Relaxed structures from a DFT study of the intrinsic stacking fault on (111) in a random zinc-blende Cd0.25Zn0.75Te alloy

They can include metastable forms and reference structures, such as a clean host or a free molecule. Learned potentials proposed many of the starting structures, and made any amorphous part.

The alloy (18 Cd, 72 Te and 54 Zn atoms), relaxed in r2SCAN:
144
Lattice="13.2025 -7.6225 0 0 15.245 0 0 -2.5408 21.5869" pbc="T T T"
Zn 11.05 -6.365 0.384
Zn 2.199 1.303 0.431
Zn 4.379 5.011 0.431
Zn 8.792 5.045 0.39
Zn 0.031 5.082 0.383
Zn 13.178 5.093 0.369
Zn 4.357 -2.504 0.474
Cd 8.872 -2.518 0.471
Zn 6.576 1.326 0.537
Zn 11.004 1.328 0.496
Cd 6.621 8.815 0.524
Cd 2.14 8.914 0.466
Te 10.875 -6.256 3.033
Te 13.198 4.931 3.009
Te 0.022 5.261 3.044
Te 4.52 -2.645 3.119
Te 2.293 1.351 3.072
Te 8.641 5.024 3.05
Te 4.369 5.096 3.097
Te 6.6 1.264 3.197
Te 10.994 1.303 3.168
Te 8.854 -2.5 3.279
Te 2.227 8.905 3.285
Te 6.605 8.867 3.342
Cd 13.183 -4.998 4.034
Cd 2.22 -1.299 4.021
Zn 6.615 -1.286 4.01
Zn 11.049 -1.215 4.042
Zn 4.436 2.597 4.008
Zn 8.784 2.557 4.009
Cd 10.961 6.336 3.966
Zn 2.224 6.365 4.046
Zn 8.772 -5.019 4.095
Zn 13.2 2.493 4.07
Zn 6.533 6.308 4.052
Zn 4.418 10.141 4.132
Te 8.829 -4.937 6.744
Te 6.567 -1.392 6.651
Te 11.167 -1.327 6.696
Te 4.372 2.646 6.664
Te 8.805 2.708 6.665
Te 2.217 6.324 6.716
Te 6.48 6.303 6.711
Te 0.005 10.116 6.732
Te 2.071 -1.372 6.829
Te 0.026 2.502 6.848
Te 11.11 6.318 6.776
Te 4.371 10.139 6.79
Cd 8.836 0.022 7.527
Zn 6.562 -3.849 7.648
Zn 2.193 3.826 7.642
Zn 6.561 3.814 7.61
Zn 11.059 3.806 7.584
Zn 0.073 7.6 7.6
Zn 4.358 7.609 7.644
Cd 8.785 7.638 7.612
Zn 11.069 -3.811 7.653
Zn 0 -0.008 7.73
Cd 4.362 0.017 7.655
Zn 2.165 11.366 7.674
Te 11.126 3.881 10.223
Te 6.452 -3.856 10.316
Te 11.128 -3.84 10.307
Te 8.686 0.09 10.331
Te 2.206 3.765 10.303
Te 6.487 3.752 10.273
Te 0.127 7.528 10.259
Te 4.398 7.594 10.323
Te 2.172 11.401 10.333
Te 0.014 0.004 10.383
Te 8.819 7.79 10.411
Te 4.346 -0.015 10.464
Zn 4.312 -2.555 11.239
Cd 8.792 -2.563 11.239
Zn 0.074 5.052 11.222
Zn 4.35 5.056 11.159
Cd 8.791 5.095 11.214
Zn 2.212 8.875 11.199
Zn 6.558 8.887 11.217
Zn 0.038 12.726 11.229
Zn 11.065 -6.321 11.267
Zn 2.175 1.279 11.273
Zn 6.518 1.273 11.254
Cd 11.067 1.267 11.254
Te 4.286 4.969 13.815
Te 11.068 -6.323 13.937
Te 4.244 -2.496 13.904
Te 6.6 1.119 13.904
Te 2.167 1.284 13.943
Te 0.026 5.111 13.908
Te 13.172 5.117 13.908
Te 6.715 8.794 13.869
Te 2.053 8.965 13.863
Te 8.975 -2.464 14.049
Te 8.934 5.1 14.029
Te 11.018 1.308 14.071
Cd 6.599 -3.785 14.767
Zn 11.108 -3.82 14.84
Zn 0.017 -0.006 14.835
Zn 4.35 0.018 14.811
Zn 2.144 3.793 14.832
Cd 4.334 7.6 14.803
Zn 8.917 7.622 14.825
Zn 2.103 11.454 14.803
Zn 8.831 0.049 14.877
Zn 13.183 -0.008 14.869
Cd 6.601 3.763 14.88
Zn 11.076 3.826 14.911
Te 11.141 -3.903 17.495
Te 0.075 -0.05 17.512
Te 13.158 -0.033 17.548
Te 4.401 0.158 17.481
Te 8.786 0.191 17.526
Te 2.179 3.803 17.513
Te 8.966 7.547 17.495
Te 2.066 11.36 17.47
Te 6.598 -3.805 17.562
Te 11.043 3.81 17.574
Te 4.24 7.517 17.615
Te 6.605 3.863 17.694
Zn 11.117 -6.408 18.395
Cd 8.897 -2.471 18.441
Zn 2.192 1.301 18.414
Zn 11.016 1.295 18.446
Zn 0.019 5.072 18.42
Zn 8.866 5.06 18.437
Cd 6.615 8.784 18.426
Zn 2.115 8.879 18.426
Cd 4.307 -2.487 18.471
Zn 6.576 1.329 18.48
Zn 4.342 5.014 18.46
Zn 13.199 5.077 18.464
Te 11.125 -6.42 21.048
Te 13.06 -2.583 21.072
Te 2.199 1.26 21.089
Te 6.579 1.258 21.14
Te 11.005 1.272 21.115
Te 4.361 4.936 21.095
Te 8.93 5.012 21.089
Te 2.184 9.022 21.072
Te 0.039 12.71 21.138
Te 6.508 8.931 21.216
Te 4.404 -2.505 21.286
Te 8.79 -2.371 21.252

The alloy (18 Cd, 72 Te and 54 Zn atoms), relaxed in r2SCAN:
144
Lattice="13.2025 -7.6225 0 0 15.245 0 2.2004 1.2704 21.5819" pbc="T T T"
Zn 13.227 -2.534 0.392
Zn 2.19 1.297 0.429
Zn 4.385 5.006 0.433
Zn 8.794 5.038 0.396
Zn 13.178 5.098 0.376
Zn 11.052 8.878 0.385
Cd 8.871 -2.518 0.48
Zn 6.579 1.329 0.536
Zn 11.007 1.33 0.5
Cd 6.624 8.816 0.513
Cd 2.142 8.91 0.458
Zn 4.36 12.736 0.473
Te 13.194 4.933 3.015
Te 10.878 8.988 3.034
Te 13.214 -2.36 3.053
Te 2.286 1.344 3.071
Te 8.642 5.016 3.056
Te 4.369 5.094 3.098
Te 4.524 12.598 3.119
Te 6.6 1.264 3.198
Te 10.993 1.304 3.173
Te 8.856 -2.503 3.288
Te 2.223 8.902 3.278
Te 6.605 8.865 3.332
Cd 13.185 -4.997 4.04
Zn 6.619 -1.283 4.013
Zn 4.43 2.593 4.001
Zn 8.783 2.55 4.024
Zn 6.537 6.309 4.045
Cd 10.955 6.337 3.972
Zn 2.221 6.361 4.037
Cd 2.222 13.939 4.021
Zn 11.043 -1.208 4.06
Zn 13.2 2.493 4.071
Zn 4.415 10.138 4.121
Zn 8.771 10.218 4.096
Te 6.578 -1.38 6.657
Te 11.157 -1.307 6.717
Te 13.206 2.498 6.734
Te 4.37 2.646 6.656
Te 8.805 2.704 6.683
Te 2.212 6.323 6.705
Te 6.489 6.313 6.703
Te 8.834 10.305 6.744
Te 11.101 6.333 6.782
Te 4.368 10.139 6.777
Te 2.075 13.87 6.829
Te 13.242 -5.111 6.854
Zn 11.075 -3.801 7.639
Cd 8.828 0.031 7.601
Zn 13.283 -0.017 7.609
Zn 6.552 3.824 7.591
Zn 11.06 3.819 7.583
Zn 4.353 7.604 7.613
Zn 6.561 11.398 7.622
Cd 4.363 0.018 7.651
Zn 2.207 3.835 7.658
Cd 8.781 7.646 7.655
Zn 13.208 7.616 7.72
Zn 2.165 11.362 7.678
Te 11.126 3.903 10.221
Te 11.141 -3.831 10.288
Te 13.352 -0.089 10.268
Te 2.234 3.777 10.325
Te 6.464 3.769 10.251
Te 4.386 7.581 10.285
Te 2.171 11.388 10.341
Te 6.438 11.388 10.284
Te 8.666 0.096 10.415
Te 13.225 7.625 10.37
Te 4.343 -0.015 10.459
Te 8.802 7.802 10.459
Cd 8.783 -2.603 11.222
Zn 13.29 -2.572 11.216
Cd 11.089 1.286 11.232
Zn 4.368 5.083 11.22
Cd 8.77 5.086 11.202
Zn 13.251 5.108 11.237
Zn 2.244 8.866 11.23
Zn 6.503 8.896 11.193
Zn 11.083 8.937 11.245
Zn 4.31 12.687 11.225
Zn 2.176 1.281 11.265
Zn 6.475 1.32 11.278
Te 6.463 8.777 13.84
Te 13.271 -2.525 13.898
Te 2.162 1.316 13.931
Te 6.441 1.339 13.934
Te 4.379 5.084 13.904
Te 13.207 5.114 13.918
Te 2.22 8.912 13.91
Te 11.14 8.926 13.905
Te 4.25 12.771 13.887
Te 8.936 -2.662 14.026
Te 11.192 1.347 14.042
Te 8.802 4.897 14.01
Zn 11.162 -3.844 14.85
Zn 4.299 0.023 14.805
Cd 8.807 0.05 14.772
Zn 13.308 -0.03 14.829
Zn 2.221 3.821 14.825
Zn 4.33 7.582 14.834
Cd 8.824 7.592 14.836
Zn 13.25 7.618 14.843
Zn 2.15 11.433 14.835
Cd 6.514 11.394 14.846
Zn 6.53 3.832 14.865
Zn 11.073 3.855 14.878
Te 11.188 -3.908 17.509
Te 4.267 -0.077 17.47
Te 13.339 -0.106 17.485
Te 2.281 3.764 17.503
Te 6.591 3.973 17.52
Te 11.007 4 17.524
Te 4.374 7.608 17.513
Te 13.235 7.606 17.521
Te 2.142 11.401 17.52
Te 8.801 0.019 17.57
Te 8.813 7.682 17.662
Te 6.434 11.327 17.65
Cd 8.83 -2.648 18.406
Zn 13.329 -2.603 18.402
Zn 2.182 1.259 18.435
Cd 11.108 1.339 18.444
Zn 4.381 5.116 18.436
Zn 13.223 5.11 18.447
Zn 11.076 8.85 18.437
Zn 2.21 8.883 18.404
Zn 4.297 12.687 18.425
Cd 6.503 1.319 18.484
Zn 8.79 5.15 18.461
Zn 6.546 8.814 18.455
Te 13.326 -2.608 21.052
Te 15.258 1.231 21.061
Te 2.233 1.275 21.116
Te 4.394 5.073 21.103
Te 8.785 5.07 21.127
Te 13.21 5.087 21.113
Te 6.565 8.74 21.089
Te 11.136 8.815 21.086
Te 4.38 12.834 21.072
Te 8.714 -2.501 21.202
Te 6.604 1.306 21.294
Te 10.995 1.44 21.253

The alloy (18 Cd, 72 Te and 54 Zn atoms), relaxed in r2SCAN:
144
Lattice="13.2025 -7.6225 0 0 15.245 0 -2.2004 1.2704 21.5897" pbc="T T T"
Zn 11.051 -6.368 0.379
Zn 2.197 1.292 0.429
Zn 4.384 5.011 0.434
Zn 8.79 5.042 0.392
Zn 0.028 5.08 0.384
Zn -0.026 12.714 0.372
Zn 4.357 -2.498 0.477
Cd 8.87 -2.518 0.469
Zn 6.568 1.333 0.536
Zn 11.006 1.333 0.49
Cd 6.621 8.824 0.514
Cd 2.143 8.909 0.46
Te 10.883 -6.263 3.026
Te 8.642 5.018 3.049
Te 0.023 5.257 3.044
Te 0.001 12.554 3.014
Te 2.293 1.338 3.073
Te 4.37 5.089 3.1
Te 4.521 12.599 3.121
Te 6.596 1.265 3.195
Te 10.998 1.302 3.164
Te 8.85 -2.502 3.277
Te 2.224 8.9 3.28
Te 6.605 8.867 3.332
Zn 6.612 -1.281 4.009
Zn 11.047 -1.217 4.033
Zn 8.786 2.55 4.006
Cd -0.014 2.621 4.036
Zn 4.431 2.589 4.015
Zn 6.536 6.309 4.04
Cd 10.96 6.331 3.965
Zn 2.227 6.362 4.045
Cd 2.225 13.939 4.044
Zn 8.778 -5.027 4.078
Zn -0.001 10.116 4.073
Zn 4.414 10.137 4.126
Te 8.841 -4.947 6.722
Te 6.559 -1.381 6.651
Te 11.162 -1.324 6.686
Te 4.369 2.637 6.674
Te 8.803 2.699 6.661
Te 2.221 6.33 6.715
Te 6.483 6.306 6.697
Te 0.006 10.124 6.737
Te 11.105 6.318 6.775
Te 4.365 10.138 6.783
Te 0.033 2.511 6.851
Te 2.082 13.88 6.855
Cd 8.833 0.016 7.538
Zn 11.068 -3.807 7.644
Zn 6.561 3.818 7.587
Zn 11.049 3.805 7.583
Zn 0.068 7.601 7.586
Zn 4.368 7.608 7.641
Cd 8.781 7.636 7.621
Zn 6.574 11.39 7.591
Cd 4.369 0.02 7.721
Zn 2.201 3.837 7.651
Zn 2.167 11.369 7.699
Zn -0.005 15.242 7.721
Te 6.497 3.761 10.245
Te 11.106 3.875 10.223
Te 0.118 7.523 10.24
Te 6.48 11.374 10.245
Te 11.123 -3.839 10.299
Te 8.689 0.07 10.345
Te 2.22 3.785 10.315
Te 4.423 7.588 10.322
Te -0.001 0.011 10.37
Te 8.807 7.782 10.421
Te 2.18 11.396 10.364
Te 4.363 -0.011 10.537
Zn 0.065 5.052 11.216
Zn 4.382 5.057 11.184
Cd 8.781 5.092 11.245
Zn 2.221 8.839 11.17
Zn 6.564 8.914 11.229
Zn 4.374 12.648 11.22
Zn 0.017 12.731 11.208
Zn 11.046 -6.316 11.263
Cd 8.78 -2.589 11.252
Zn 2.151 1.294 11.262
Zn 6.558 1.313 11.275
Cd 11.068 1.261 11.257
Te 2.081 8.771 13.822
Te 10.977 -6.301 13.934
Te 2.039 1.34 13.92
Te 6.775 1.367 13.926
Te 4.405 4.924 13.851
Te -0.022 5.089 13.902
Te 6.712 8.931 13.894
Te 4.535 12.587 13.873
Te -0.148 12.786 13.874
Te 8.859 -2.525 14.068
Te 11.029 1.302 14.075
Te 8.807 5.112 14.067
Cd 4.417 0.036 14.71
Zn 2.159 3.851 14.807
Cd 4.421 7.572 14.838
Cd 2.137 11.41 14.796
Zn -0.095 15.272 14.816
Zn 6.702 -3.848 14.86
Zn 11.047 -3.812 14.868
Zn 8.859 0.009 14.872
Zn 6.618 3.85 14.856
Zn 10.982 3.836 14.913
Zn -0.036 7.573 14.866
Zn 8.839 7.651 14.855
Te 11.087 -3.856 17.538
Te 8.909 -0.081 17.523
Te 4.402 0.008 17.515
Te 2.203 3.977 17.477
Te 6.579 3.996 17.508
Te -0.019 7.604 17.54
Te 8.827 7.629 17.536
Te 6.753 11.34 17.518
Te -0.133 15.174 17.479
Te 10.954 3.796 17.582
Te 2.033 11.327 17.611
Te 4.409 7.671 17.66
Zn 8.908 -2.599 18.395
Zn 11.011 1.261 18.419
Zn 0.001 5.107 18.443
Zn 8.8 5.121 18.438
Zn 6.659 8.855 18.447
Cd 4.403 12.606 18.415
Zn -0.08 12.696 18.441
Cd 2.121 1.325 18.456
Cd 6.668 1.349 18.463
Zn 4.379 5.144 18.468
Zn 2.152 8.823 18.456
Zn 10.986 8.883 18.456
Te 11.037 -6.352 21.132
Te 8.922 -2.611 21.051
Te 10.858 1.227 21.075
Te 0.002 5.067 21.109
Te 4.379 5.072 21.131
Te 8.8 5.09 21.111
Te 2.166 8.745 21.092
Te 6.728 8.819 21.093
Te -0.013 12.833 21.085
Te 4.304 12.751 21.207
Te 2.206 1.308 21.275
Te 6.583 1.445 21.266

The alloy (18 Cd, 72 Te and 54 Zn atoms), relaxed in r2SCAN:
144
Lattice="13.2025 -7.6225 0 0 15.245 0 2.2004 1.2704 21.5877" pbc="T T T"
Zn 13.221 -2.553 0.421
Zn 2.189 1.291 0.434
Zn 4.391 5.017 0.424
Zn 8.803 5.042 0.4
Zn 13.174 5.09 0.383
Zn 11.049 8.864 0.376
Cd 8.872 -2.521 0.459
Zn 6.582 1.34 0.535
Zn 10.992 1.322 0.498
Cd 6.65 8.841 0.517
Cd 2.141 8.89 0.453
Zn 4.361 12.741 0.478
Te 13.196 4.932 3.022
Te 10.876 8.979 3.026
Te 13.217 -2.368 3.074
Te 2.289 1.338 3.075
Te 8.648 5.021 3.057
Te 4.37 5.096 3.092
Te 4.526 12.6 3.12
Te 6.603 1.271 3.194
Te 10.988 1.299 3.17
Te 8.853 -2.5 3.269
Te 2.225 8.895 3.276
Te 6.611 8.872 3.331
Cd 13.181 -5.012 4.043
Zn 6.62 -1.278 4.004
Zn 4.432 2.595 4
Zn 8.785 2.554 4.024
Zn 6.537 6.312 4.036
Cd 10.961 6.336 3.985
Cd 2.225 13.936 4.035
Zn 11.038 -1.214 4.056
Zn 13.199 2.486 4.063
Zn 2.227 6.361 4.051
Zn 4.415 10.137 4.118
Zn 8.778 10.225 4.086
Te 6.568 -1.374 6.645
Te 11.149 -1.321 6.712
Te 13.203 2.488 6.726
Te 4.368 2.65 6.656
Te 8.802 2.704 6.681
Te 2.215 6.326 6.721
Te 6.483 6.318 6.694
Te 8.832 10.308 6.732
Te 11.106 6.32 6.795
Te 4.367 10.141 6.774
Te 2.076 13.874 6.845
Te 13.23 -5.121 6.858
Cd 8.824 0.027 7.583
Zn 13.269 -0.026 7.604
Zn 2.197 3.829 7.649
Zn 6.553 3.832 7.587
Zn 11.061 3.802 7.591
Zn 4.361 7.614 7.634
Cd 8.781 7.647 7.627
Zn 6.562 11.406 7.606
Zn 11.066 -3.811 7.653
Cd 4.366 0.028 7.67
Zn 13.204 7.613 7.741
Zn 2.159 11.358 7.671
Te 6.476 3.792 10.245
Te 11.137 3.873 10.23
Te 11.127 -3.851 10.306
Te 13.326 -0.101 10.262
Te 2.219 3.771 10.313
Te 4.411 7.606 10.312
Te 2.169 11.382 10.33
Te 6.452 11.413 10.264
Te 8.665 0.088 10.394
Te 13.221 7.626 10.395
Te 8.807 7.804 10.428
Te 4.363 0.009 10.48
Cd 8.787 -2.592 11.248
Zn 13.275 -2.583 11.212
Zn 4.35 5.085 11.18
Cd 8.793 5.098 11.18
Zn 13.253 5.102 11.234
Zn 2.223 8.851 11.195
Zn 6.546 8.938 11.198
Zn 4.309 12.691 11.184
Zn 2.179 1.281 11.277
Zn 6.513 1.346 11.271
Cd 11.067 1.261 11.269
Zn 11.064 8.916 11.277
Te 4.28 5.059 13.84
Te 6.687 8.979 13.84
Te 4.25 12.762 13.826
Te 13.213 -2.588 13.887
Te 2.17 1.283 13.939
Te 6.586 1.48 13.915
Te 13.215 5.071 13.904
Te 2.079 8.803 13.852
Te 11.063 8.862 13.941
Te 8.954 5.042 13.984
Te 8.934 -2.613 14.056
Te 11.013 1.248 14.083
Cd 6.579 -1.212 14.744
Zn 13.209 -5.084 14.836
Zn 11.1 -1.302 14.845
Zn 4.325 2.588 14.811
Zn 8.831 2.565 14.847
Zn 13.214 2.558 14.807
Zn 2.147 6.32 14.796
Cd 6.601 6.336 14.818
Zn 8.882 10.092 14.83
Zn 2.14 14.012 14.822
Zn 11.082 6.348 14.851
Cd 4.341 10.151 14.874
Te 13.192 -5.106 17.51
Te 6.471 -1.326 17.549
Te 11.16 -1.341 17.494
Te 4.236 2.634 17.481
Te 13.381 2.646 17.461
Te 8.788 2.659 17.485
Te 11.036 6.313 17.529
Te 2.22 6.379 17.481
Te 8.812 9.931 17.488
Te 2.188 14.007 17.511
Te 6.57 6.31 17.639
Te 4.419 10.146 17.692
Cd 8.816 -2.642 18.372
Zn 13.312 -2.591 18.393
Zn 2.159 1.272 18.43
Cd 11.086 1.329 18.42
Zn 13.238 5.114 18.434
Zn 11.049 8.821 18.402
Zn 2.209 8.875 18.434
Cd 6.524 1.319 18.486
Zn 4.349 5.104 18.452
Zn 8.812 5.121 18.451
Zn 6.6 8.82 18.457
Zn 4.322 12.703 18.452
Te 13.33 -2.621 21.054
Te 15.241 1.206 21.09
Te 2.234 1.264 21.12
Te 4.39 5.07 21.125
Te 8.797 5.081 21.127
Te 13.21 5.078 21.111
Te 6.597 8.759 21.097
Te 11.132 8.808 21.064
Te 4.383 12.827 21.102
Te 8.707 -2.488 21.175
Te 10.981 1.439 21.235
Te 6.612 1.312 21.299

The alloy (18 Cd, 72 Te and 54 Zn atoms), relaxed in r2SCAN:
144
Lattice="13.2025 -7.6225 0 0 15.245 0 -2.2004 1.2704 21.5883" pbc="T T T"
Zn 11.063 -6.378 0.413
Zn 2.21 1.285 0.416
Zn 4.386 5.014 0.437
Zn 8.797 5.033 0.402
Zn 0.039 5.075 0.404
Cd 2.152 8.899 0.447
Zn 0.001 12.702 0.371
Zn 4.35 -2.499 0.488
Cd 8.871 -2.521 0.454
Zn 6.564 1.339 0.54
Zn 11.008 1.322 0.503
Cd 6.611 8.828 0.5
Te 0.011 12.55 3.013
Te 10.885 -6.267 3.053
Te 2.301 1.337 3.061
Te 8.644 5.014 3.06
Te 4.372 5.098 3.099
Te 0.023 5.255 3.061
Te 4.516 12.606 3.127
Te 6.595 1.269 3.197
Te 10.994 1.296 3.174
Te 8.85 -2.503 3.267
Te 2.228 8.898 3.268
Te 6.602 8.871 3.32
Zn 6.617 -1.28 4.003
Zn 11.042 -1.221 4.048
Zn 8.784 2.547 4.019
Cd -0.003 2.615 4.041
Zn 4.431 2.597 4.007
Zn 6.537 6.316 4.041
Cd 10.968 6.321 3.973
Zn 2.228 6.365 4.049
Zn 8.771 -5.023 4.082
Zn 0.002 10.109 4.065
Zn 4.414 10.139 4.119
Cd 2.222 13.946 4.051
Te 6.568 -1.375 6.645
Te 8.832 -4.939 6.728
Te 11.156 -1.325 6.704
Te 4.369 2.65 6.663
Te 8.802 2.701 6.676
Te 2.221 6.329 6.718
Te 6.484 6.319 6.698
Te 0.007 10.114 6.727
Te 11.115 6.316 6.785
Te 4.368 10.144 6.775
Te 0.038 2.498 6.856
Te 2.081 13.876 6.86
Zn 11.071 -3.817 7.641
Cd 8.83 0.023 7.568
Zn 6.556 3.832 7.59
Zn 11.06 3.801 7.582
Zn 0.07 7.597 7.594
Zn 4.362 7.619 7.638
Cd 8.79 7.641 7.616
Zn 6.564 11.405 7.605
Cd 4.373 0.029 7.684
Zn 2.198 3.833 7.654
Zn 2.164 11.359 7.685
Zn 0.002 15.234 7.751
Te 6.469 3.791 10.249
Te 11.121 3.868 10.22
Te 11.126 -3.857 10.293
Te 2.211 3.781 10.317
Te 0.119 7.523 10.251
Te 4.405 7.619 10.318
Te 2.171 11.388 10.347
Te 6.45 11.41 10.262
Te 0.012 -0.002 10.406
Te 8.661 0.087 10.377
Te 8.806 7.795 10.417
Te 4.357 0.014 10.496
Cd 8.79 -2.592 11.224
Zn 0.059 5.047 11.21
Zn 4.347 5.097 11.172
Cd 8.786 5.094 11.192
Zn 2.208 8.855 11.205
Zn 6.557 8.935 11.196
Zn 0.031 12.71 11.233
Zn 4.322 12.695 11.203
Zn 11.053 -6.33 11.276
Zn 2.168 1.293 11.282
Zn 6.518 1.343 11.276
Cd 11.063 1.256 11.252
Te 4.28 -2.472 13.847
Te 4.279 5.08 13.829
Te 6.716 8.976 13.838
Te 2.157 1.307 13.942
Te 6.608 1.47 13.921
Te -0.018 5.054 13.885
Te 2.049 8.801 13.865
Te 11.043 8.868 13.941
Te -0.022 12.664 13.902
Te 8.942 -2.609 14.028
Te 8.946 5.038 13.997
Te 11.008 1.236 14.064
Zn 2.112 14.006 14.727
Cd 6.619 -1.212 14.802
Zn -0.029 2.563 14.824
Zn 4.347 2.603 14.762
Zn 2.13 6.309 14.795
Cd 6.598 6.342 14.838
Cd 4.347 10.127 14.814
Zn 8.885 -5.12 14.861
Zn 11.072 -1.292 14.878
Zn 8.854 2.559 14.863
Zn 11.067 6.36 14.857
Zn -0.021 10.157 14.867
Te 4.387 2.679 17.417
Te 2.082 13.924 17.38
Te 11.04 -1.253 17.543
Te -0.156 2.628 17.489
Te 8.96 2.632 17.507
Te 2.175 6.309 17.478
Te 11.005 6.383 17.536
Te 8.795 10.116 17.533
Te 0.033 10.154 17.546
Te 6.737 -1.328 17.613
Te 4.413 9.944 17.619
Te 6.616 6.311 17.663
Zn 8.913 -2.608 18.416
Cd 2.148 1.298 18.429
Zn 11.042 1.272 18.414
Zn -0.005 5.106 18.435
Zn 2.166 8.796 18.409
Cd 4.363 12.637 18.402
Zn -0.034 12.698 18.388
Cd 6.645 1.357 18.46
Zn 4.364 5.118 18.45
Zn 8.849 5.102 18.461
Zn 6.66 8.825 18.476
Zn 10.974 8.893 18.454
Te 11.043 -6.359 21.138
Te 8.938 -2.626 21.078
Te 10.857 1.217 21.076
Te 0.009 5.065 21.109
Te 4.377 5.076 21.126
Te 8.82 5.079 21.135
Te 2.17 8.734 21.058
Te 6.737 8.816 21.124
Te 0.006 12.821 21.052
Te 4.289 12.762 21.2
Te 2.219 1.298 21.256
Te 6.576 1.452 21.267

The alloy (18 Cd, 72 Te and 54 Zn atoms), relaxed in r2SCAN:
144
Lattice="13.2025 -7.6225 0 0 15.245 0 0 -2.5408 21.5869" pbc="T T T"
Zn 11.055 -6.374 0.389
Zn 2.194 1.298 0.433
Zn 4.375 5.024 0.432
Zn 8.801 5.042 0.41
Zn 0.033 5.073 0.396
Zn 13.185 5.08 0.374
Zn 4.348 -2.512 0.488
Cd 8.883 -2.518 0.481
Zn 6.578 1.342 0.529
Zn 11.004 1.32 0.493
Cd 6.623 8.823 0.49
Cd 2.146 8.888 0.467
Te 10.878 -6.262 3.036
Te 0 12.552 3.015
Te 4.517 -2.647 3.13
Te 2.29 1.345 3.075
Te 8.646 5.02 3.065
Te 4.368 5.101 3.095
Te 0.02 5.256 3.056
Te 6.601 1.27 3.191
Te 10.992 1.298 3.167
Te 8.853 -2.504 3.285
Te 2.227 8.896 3.283
Te 6.604 8.869 3.314
Cd 13.184 -5.003 4.046
Cd 2.22 -1.301 4.038
Zn 6.615 -1.278 4.003
Zn 11.045 -1.217 4.049
Zn 4.434 2.598 3.999
Zn 8.785 2.551 4.021
Zn 6.535 6.317 4.039
Cd 10.966 6.334 3.977
Zn 8.77 -5.028 4.088
Zn 13.2 2.488 4.064
Zn 2.224 6.36 4.054
Zn 4.418 10.134 4.126
Te 6.567 -1.375 6.645
Te 8.83 -4.941 6.736
Te 11.154 -1.323 6.704
Te 4.371 2.657 6.655
Te 8.802 2.708 6.677
Te 2.218 6.33 6.723
Te 6.483 6.326 6.698
Te 0.004 10.115 6.727
Te 2.079 -1.369 6.848
Te 11.111 6.325 6.787
Te 4.37 10.14 6.783
Te 0.032 2.503 6.86
Zn 6.563 -3.839 7.614
Zn 11.067 -3.813 7.649
Cd 8.828 0.027 7.564
Zn 6.555 3.84 7.587
Zn 11.062 3.808 7.581
Zn 0.066 7.598 7.597
Cd 8.786 7.642 7.636
Zn 0.005 -0.009 7.744
Cd 4.369 0.034 7.664
Zn 2.198 3.834 7.651
Zn 4.361 7.615 7.651
Zn 2.163 11.36 7.678
Te 6.472 3.801 10.246
Te 11.135 3.876 10.219
Te 11.124 -3.858 10.303
Te 6.451 -3.839 10.274
Te 2.215 3.775 10.314
Te 0.112 7.516 10.252
Te 4.406 7.606 10.334
Te 2.175 11.38 10.34
Te 0.025 -0.005 10.399
Te 8.663 0.087 10.373
Te 8.812 7.785 10.438
Te 4.365 0.017 10.474
Cd 8.788 -2.586 11.236
Zn 4.316 -2.541 11.189
Cd 11.06 1.266 11.246
Zn 0.065 5.039 11.211
Zn 4.342 5.082 11.197
Cd 8.796 5.078 11.208
Zn 2.202 8.845 11.199
Zn 6.558 8.929 11.211
Zn 0.049 12.712 11.236
Zn 11.069 -6.336 11.272
Zn 2.181 1.287 11.273
Zn 6.52 1.352 11.254
Te 4.26 -2.445 13.832
Te 11.077 -6.387 13.934
Te 13.199 -2.577 13.887
Te 2.176 1.299 13.933
Te 6.604 1.488 13.896
Te 4.269 5.048 13.86
Te 2.033 8.789 13.856
Te 6.717 8.974 13.854
Te 0.005 12.669 13.908
Te 8.936 -2.587 14.043
Te 8.965 5.006 14.013
Te 10.999 1.258 14.058
Cd 4.323 10.151 14.746
Zn 8.919 -5.119 14.815
Zn 11.094 -1.27 14.84
Zn 2.112 -1.219 14.791
Cd 6.595 -1.187 14.768
Zn 0.01 2.552 14.83
Zn 4.353 2.564 14.82
Zn 2.134 6.311 14.822
Cd 6.607 6.317 14.803
Zn 11.086 6.343 14.848
Zn 8.832 2.531 14.914
Zn 13.178 2.543 14.864
Te 8.944 -5.165 17.468
Te 2.038 -1.181 17.465
Te 11.179 -1.182 17.489
Te 4.372 2.507 17.496
Te 0.02 2.574 17.503
Te 13.201 2.574 17.541
Te 2.216 6.333 17.511
Te 11.008 6.322 17.521
Te 4.277 10.104 17.544
Te 6.583 -1.138 17.577
Te 8.816 2.494 17.573
Te 6.606 6.136 17.616
Zn 11.102 -6.402 18.391
Cd 8.885 -2.507 18.433
Zn 2.174 1.301 18.409
Zn 11.037 1.293 18.44
Zn 4.352 4.996 18.405
Zn 8.863 5.006 18.428
Zn 0.042 5.082 18.415
Cd 6.613 8.818 18.42
Zn 2.134 8.855 18.419
Cd 4.307 -2.498 18.494
Zn 6.576 1.337 18.473
Zn 13.175 5.089 18.451
Te 11.129 -6.429 21.054
Te 13.058 -2.597 21.073
Te 2.201 1.257 21.091
Te 6.581 1.285 21.141
Te 11.008 1.266 21.117
Te 4.366 4.934 21.055
Te 8.94 4.998 21.088
Te 2.187 8.996 21.077
Te 0.038 12.698 21.135
Te 8.785 -2.375 21.248
Te 6.509 8.954 21.213
Te 4.406 -2.509 21.308
